Relaxed crystal structures

LiMn2S4 (Fd-3m), relaxed in r2SCAN:
{"group": "Fd-3m", "origin": 2, "cell": {"a": 9.996}, "sites": [["Li", "8a", 0.125, 0.125, 0.125], ["Mn", "16d", 0.5, 0.5, 0.5], ["S", "32e", 0.2609, 0.2609, 0.2609]]}
